Relaxed structures: bilayer RbCSO3F3

The layers stand free in vacuum.

One layer alone (2 C, 6 F, 6 O, 2 Rb and 2 S atoms), relaxed in r2SCAN+rVV10:
18
Lattice="4.9843 0 0 0 5.7717 0 0 0 32.4" pbc="T T F"
F 2.615 4.293 16.756
F 0.755 5.381 17.005
F 2.65 0.651 17.182
C 2.011 5.267 17.437
S 2.053 4.924 19.247
O 1.392 3.641 19.387
O 3.478 4.902 19.549
O 1.352 0.29 19.817
Rb 4.037 2.027 19.76
O 2.693 3.18 22.195
Rb 0.007 4.916 22.249
O 0.566 2.019 22.45
O 2.652 0.758 22.624
S 1.989 2.041 22.76
C 2.02 2.381 24.572
F 1.385 3.54 24.824
F 3.273 2.488 25.013
F 1.405 1.409 25.246
